Relaxed structures from a DFT study of Al(N(CH3)2)2Cl adsorbed on Al/Rh-terminated RhAl(110)

They can include metastable forms and reference structures, such as a clean host or a free molecule. Learned potentials proposed many of the starting structures, and made any amorphous part.

A slab (Al33C4ClH12N2Rh32), relaxed in rev-vdW-DF2 with the first 32 atoms held:
84
Lattice="10.3569 0 0 -3.4523 9.7646 0 0 0 25" pbc="T T F"
Rh 0.863 1.221 6
Al 3.452 1.221 6
Rh 6.042 1.221 6
Al 8.631 1.221 6
Al 0 3.662 6
Rh 2.589 3.662 6
Al 5.178 3.662 6
Rh 7.768 3.662 6
Rh -0.863 6.103 6
Al 1.726 6.103 6
Rh 4.315 6.103 6
Al 6.905 6.103 6
Al -1.726 8.544 6
Rh 0.863 8.544 6
Al 3.452 8.544 6
Rh 6.042 8.544 6
Al 0 0 8.114
Rh 2.589 0 8.114
Al 5.178 0 8.114
Rh 7.768 0 8.114
Rh -0.863 2.441 8.114
Al 1.726 2.441 8.114
Rh 4.315 2.441 8.114
Al 6.905 2.441 8.114
Al -1.726 4.882 8.114
Rh 0.863 4.882 8.114
Al 3.452 4.882 8.114
Rh 6.042 4.882 8.114
Rh -2.589 7.324 8.114
Al 0 7.324 8.114
Rh 2.589 7.324 8.114
Al 5.179 7.324 8.114
Rh 0.873 1.214 10.176
Al 3.464 1.218 10.25
Rh 6.035 1.217 10.211
Al 8.638 1.223 10.232
Al 0 3.654 10.232
Rh 2.589 3.662 10.178
Al 5.177 3.663 10.234
Rh 7.761 3.667 10.175
Rh -0.861 6.11 10.211
Al 1.716 6.111 10.246
Rh 4.319 6.1 10.175
Al 6.904 6.104 10.234
Al -1.72 8.533 10.25
Rh 0.857 8.548 10.204
Rh 6.042 8.545 10.178
Al 3.441 8.552 10.246
Rh 7.794 0.012 12.235
Rh -0.86 2.439 12.238
Rh 4.296 2.467 12.238
Rh 0.861 4.853 12.234
Rh 6.034 4.888 12.239
Rh 2.575 7.335 12.23
Rh 7.739 7.333 12.238
Rh -0.86 9.762 12.288
Al 6.922 2.45 12.378
Al 3.437 4.9 12.392
Al 8.629 4.864 12.379
Al 5.158 7.333 12.394
Al 0.033 0.027 12.456
Al 1.711 2.401 12.454
Al 5.216 0.022 12.745
Al -0.006 7.281 12.745
H 4.266 2.22 14.649
H -2.383 7.423 14.669
Al -0.252 9.332 14.668
N 5.051 0.228 14.773
N -0.243 7.367 14.774
H 5.995 2.116 15.105
H -1.69 5.833 15.116
H 1.764 6.75 15.127
H 2.869 8.325 15.146
C 5.009 1.637 15.232
C -1.576 6.924 15.244
H 7.035 0.136 15.52
H 0.535 5.535 15.51
C 0.764 6.615 15.556
C 2.648 9.313 15.565
H 4.72 1.694 16.295
H -1.718 7.173 16.31
Cl 2.115 0.329 16.373
H 0.768 6.928 16.614
H 2.35 9.211 16.623

A slab (Al33C4ClH12N2Rh32), relaxed in rev-vdW-DF2 with the first 32 atoms held:
84
Lattice="10.3569 0 0 -3.4523 9.7646 0 0 0 25" pbc="T T F"
Rh 0.863 1.221 6
Al 3.452 1.221 6
Rh 6.042 1.221 6
Al 8.631 1.221 6
Al 0 3.662 6
Rh 2.589 3.662 6
Al 5.178 3.662 6
Rh 7.768 3.662 6
Rh -0.863 6.103 6
Al 1.726 6.103 6
Rh 4.315 6.103 6
Al 6.905 6.103 6
Al -1.726 8.544 6
Rh 0.863 8.544 6
Al 3.452 8.544 6
Rh 6.042 8.544 6
Al 0 0 8.114
Rh 2.589 0 8.114
Al 5.178 0 8.114
Rh 7.768 0 8.114
Rh -0.863 2.441 8.114
Al 1.726 2.441 8.114
Rh 4.315 2.441 8.114
Al 6.905 2.441 8.114
Al -1.726 4.882 8.114
Rh 0.863 4.882 8.114
Al 3.452 4.882 8.114
Rh 6.042 4.882 8.114
Rh -2.589 7.324 8.114
Al 0 7.324 8.114
Rh 2.589 7.324 8.114
Al 5.179 7.324 8.114
Rh 0.864 1.209 10.202
Al 3.45 1.217 10.248
Rh 6.035 1.222 10.181
Al 8.632 1.214 10.241
Al 0.004 3.663 10.214
Rh 2.596 3.659 10.18
Al 5.171 3.653 10.246
Rh 7.747 3.672 10.165
Rh -0.884 6.122 10.194
Al 1.734 6.105 10.236
Rh 4.323 6.096 10.181
Al 3.455 8.541 10.232
Rh 6.083 8.532 10.232
Rh 0.861 8.555 10.175
Al 6.903 6.112 10.279
Al -1.74 8.543 10.313
Rh 9.47 2.485 12.203
Rh 0.86 4.878 12.219
Rh 2.607 7.325 12.241
Rh 4.292 9.758 12.228
Rh 4.3 2.418 12.258
Rh 6.021 4.859 12.257
Al 8.621 4.871 12.345
Al 0.059 7.339 12.345
Rh -0.887 9.719 12.338
Al 1.73 2.422 12.396
Al 6.889 2.42 12.411
Al 3.433 4.872 12.432
Al 5.181 7.331 12.377
Rh 7.776 7.293 12.458
Al 1.699 9.753 12.49
Al 10.294 0.13 12.752
Al -1.747 8.917 14.612
N -2.21 7.054 14.723
N 0.088 0.238 14.79
H -0.101 6.638 14.809
H -1.146 5.2 14.935
H 1.443 1.893 14.959
H 5.274 8.748 15.01
H -0.294 2.319 15.094
H 6.045 6.998 15.107
H 6.864 5.434 15.229
C -1.06 6.271 15.21
C 0.468 1.56 15.348
C 6.969 6.515 15.432
H 8.504 0.651 15.537
C 5.774 9.581 15.517
H -1.001 6.342 16.311
Cl -0.444 9.344 16.29
H 0.567 1.491 16.445
H 7.084 6.653 16.524
H 6.006 9.294 16.557

A slab (Al33C4ClH12N2Rh32), relaxed in rev-vdW-DF2 with the first 32 atoms held:
84
Lattice="10.3569 0 0 -3.4523 9.7646 0 0 0 25" pbc="T T F"
Rh 0.863 1.221 6
Al 3.452 1.221 6
Rh 6.042 1.221 6
Al 8.631 1.221 6
Al 0 3.662 6
Rh 2.589 3.662 6
Al 5.178 3.662 6
Rh 7.768 3.662 6
Rh -0.863 6.103 6
Al 1.726 6.103 6
Rh 4.315 6.103 6
Al 6.905 6.103 6
Al -1.726 8.544 6
Rh 0.863 8.544 6
Al 3.452 8.544 6
Rh 6.042 8.544 6
Al 0 0 8.114
Rh 2.589 0 8.114
Al 5.178 0 8.114
Rh 7.768 0 8.114
Rh -0.863 2.441 8.114
Al 1.726 2.441 8.114
Rh 4.315 2.441 8.114
Al 6.905 2.441 8.114
Al -1.726 4.882 8.114
Rh 0.863 4.882 8.114
Al 3.452 4.882 8.114
Rh 6.042 4.882 8.114
Rh -2.589 7.324 8.114
Al 0 7.324 8.114
Rh 2.589 7.324 8.114
Al 5.179 7.324 8.114
Rh 0.865 1.214 10.184
Al 3.45 1.218 10.23
Rh 6.05 1.22 10.191
Al -0.006 3.661 10.243
Rh 2.585 3.67 10.19
Al 5.17 3.651 10.245
Rh 7.759 3.663 10.181
Rh -0.862 6.106 10.19
Rh 4.319 6.095 10.181
Al 6.919 6.124 10.217
Rh 0.855 8.545 10.183
Al 3.453 8.538 10.242
Rh 6.044 8.546 10.189
Al 8.621 1.229 10.251
Al 1.737 6.097 10.251
Al -1.726 8.544 10.252
Rh 7.764 0.006 12.249
Rh 4.309 2.437 12.216
Rh 9.477 2.438 12.242
Rh 0.87 4.882 12.25
Rh 6.046 4.888 12.235
Rh 2.591 7.308 12.24
Rh 2.592 0.005 12.252
Rh 7.764 7.319 12.252
Al 10.353 0 12.422
Al 1.717 2.455 12.39
Al 8.609 4.859 12.417
Al 0.001 7.321 12.422
Al 5.164 7.296 12.413
Al 1.74 9.761 12.387
Al 6.897 2.458 12.851
Al 3.472 4.886 12.853
Al 5.778 4.508 14.64
N 6.632 2.724 14.865
N 3.814 4.748 14.868
H 4.88 1.515 14.976
H 3.196 2.713 15.01
H 8.571 3.582 15.145
H 4.043 6.86 15.126
H 2.402 6.234 15.444
H 6.38 0.696 15.468
C 5.834 1.656 15.506
H 8.467 1.831 15.468
C 3.042 3.672 15.527
H 1.962 3.9 15.489
C 7.936 2.793 15.573
C 3.479 6.021 15.56
Cl 6.663 5.731 16.201
H 5.628 1.898 16.564
H 7.788 3.018 16.642
H 3.339 3.565 16.585
H 3.731 5.959 16.63

A slab (Al33C4ClH12N2Rh32), relaxed in rev-vdW-DF2 with the first 32 atoms held:
84
Lattice="10.3569 0 0 -3.4523 9.7646 0 0 0 25" pbc="T T F"
Rh 0.863 1.221 6
Al 3.452 1.221 6
Rh 6.042 1.221 6
Al 8.631 1.221 6
Al 0 3.662 6
Rh 2.589 3.662 6
Al 5.178 3.662 6
Rh 7.768 3.662 6
Rh -0.863 6.103 6
Al 1.726 6.103 6
Rh 4.315 6.103 6
Al 6.905 6.103 6
Al -1.726 8.544 6
Rh 0.863 8.544 6
Al 3.452 8.544 6
Rh 6.042 8.544 6
Al 0 0 8.114
Rh 2.589 0 8.114
Al 5.178 0 8.114
Rh 7.768 0 8.114
Rh -0.863 2.441 8.114
Al 1.726 2.441 8.114
Rh 4.315 2.441 8.114
Al 6.905 2.441 8.114
Al -1.726 4.882 8.114
Rh 0.863 4.882 8.114
Al 3.452 4.882 8.114
Rh 6.042 4.882 8.114
Rh -2.589 7.324 8.114
Al 0 7.324 8.114
Rh 2.589 7.324 8.114
Al 5.179 7.324 8.114
Rh 0.86 1.231 10.197
Al 3.448 1.225 10.245
Rh 6.046 1.217 10.18
Al 8.626 1.211 10.235
Rh 2.566 3.669 10.217
Al 5.179 3.663 10.236
Rh 7.769 3.655 10.175
Rh -0.85 6.092 10.196
Rh 4.313 6.108 10.186
Al 6.9 6.104 10.241
Al -1.731 8.547 10.226
Rh 0.879 8.535 10.172
Rh 6.036 8.545 10.184
Al 0.015 3.663 10.28
Al 1.729 6.097 10.26
Al 3.459 8.55 10.251
Rh 4.331 2.44 12.234
Rh 6.033 4.883 12.249
Rh -2.581 7.328 12.233
Rh -0.847 9.742 12.219
Rh 7.78 0.02 12.263
Rh -0.857 2.466 12.297
Rh 0.886 4.868 12.344
Rh 2.601 7.335 12.252
Al 0.004 0.022 12.411
Al 5.191 0.013 12.417
Al 3.467 4.866 12.388
Al 8.581 4.879 12.366
Al -0.008 7.34 12.374
Al 5.198 7.339 12.438
Al 6.919 2.449 12.455
Al 1.783 2.349 12.797
Al -0.213 3.112 14.614
N 1.568 2.347 14.841
Cl 0.318 5.309 14.872
H 0.781 0.362 14.981
H 2.689 4.14 15.138
H 2.519 0.495 15.317
H 7.539 1.143 15.364
H 3.592 2.627 15.427
C 1.546 0.999 15.451
C 2.613 3.124 15.546
H 6.957 3.612 15.466
H 9.155 0.641 15.908
N 8.868 2.74 15.883
C 8.369 1.391 16.068
H 8.205 4.742 16.067
C 7.827 3.714 16.159
H 1.323 1.071 16.531
H 2.38 3.2 16.622
H 7.975 1.263 17.094
H 7.434 3.58 17.185

A slab (Al33C4ClH12N2Rh32), relaxed in rev-vdW-DF2 with the first 32 atoms held:
84
Lattice="10.3569 0 0 -3.4523 9.7646 0 0 0 25" pbc="T T F"
Rh 0.863 1.221 6
Al 3.452 1.221 6
Rh 6.042 1.221 6
Al 8.631 1.221 6
Al 0 3.662 6
Rh 2.589 3.662 6
Al 5.178 3.662 6
Rh 7.768 3.662 6
Rh -0.863 6.103 6
Al 1.726 6.103 6
Rh 4.315 6.103 6
Al 6.905 6.103 6
Al -1.726 8.544 6
Rh 0.863 8.544 6
Al 3.452 8.544 6
Rh 6.042 8.544 6
Al 0 0 8.114
Rh 2.589 0 8.114
Al 5.178 0 8.114
Rh 7.768 0 8.114
Rh -0.863 2.441 8.114
Al 1.726 2.441 8.114
Rh 4.315 2.441 8.114
Al 6.905 2.441 8.114
Al -1.726 4.882 8.114
Rh 0.863 4.882 8.114
Al 3.452 4.882 8.114
Rh 6.042 4.882 8.114
Rh -2.589 7.324 8.114
Al 0 7.324 8.114
Rh 2.589 7.324 8.114
Al 5.179 7.324 8.114
Rh 0.856 1.219 10.175
Al 3.455 1.216 10.241
Rh 6.044 1.215 10.184
Al 8.624 1.213 10.235
Rh 2.575 3.671 10.196
Al 5.183 3.658 10.226
Rh 7.779 3.663 10.197
Rh -0.849 6.083 10.217
Rh 4.301 6.115 10.172
Al 6.91 6.1 10.245
Al -1.725 8.544 10.237
Rh 0.869 8.544 10.186
Rh 6.037 8.547 10.18
Al -0.004 3.676 10.281
Al 1.719 6.104 10.26
Al 3.456 8.552 10.251
Rh 4.317 2.45 12.233
Rh 6.015 4.89 12.219
Rh 7.761 7.338 12.235
Rh -0.859 9.757 12.249
Rh 7.783 0.018 12.263
Rh -0.841 2.455 12.298
Rh 0.842 4.9 12.345
Rh 2.596 7.338 12.251
Al 5.187 0.024 12.438
Al 1.74 2.393 12.365
Al 6.924 2.452 12.411
Al 3.471 4.88 12.375
Al -0.021 7.332 12.388
Al 5.187 7.339 12.418
Al 0.002 0.016 12.454
Al 8.524 4.904 12.798
Al -0.441 3.282 14.613
N 8.594 4.699 14.842
Cl 1.447 4.525 14.871
H 6.996 3.284 14.982
H -0.457 6.361 15.141
H 6.528 4.963 15.316
H 8.95 0.161 15.37
H -2.186 6.697 15.43
H 1.111 0.452 15.46
C 7.333 4.22 15.451
C -1.386 5.944 15.548
H 7.93 1.513 15.906
N -0.355 1.955 15.881
C 8.902 1.029 16.07
H 1.753 2.009 16.06
C 0.914 1.305 16.154
H 7.476 4.036 16.531
H -1.235 5.75 16.624
H 8.915 0.62 17.097
H 0.923 0.89 17.18
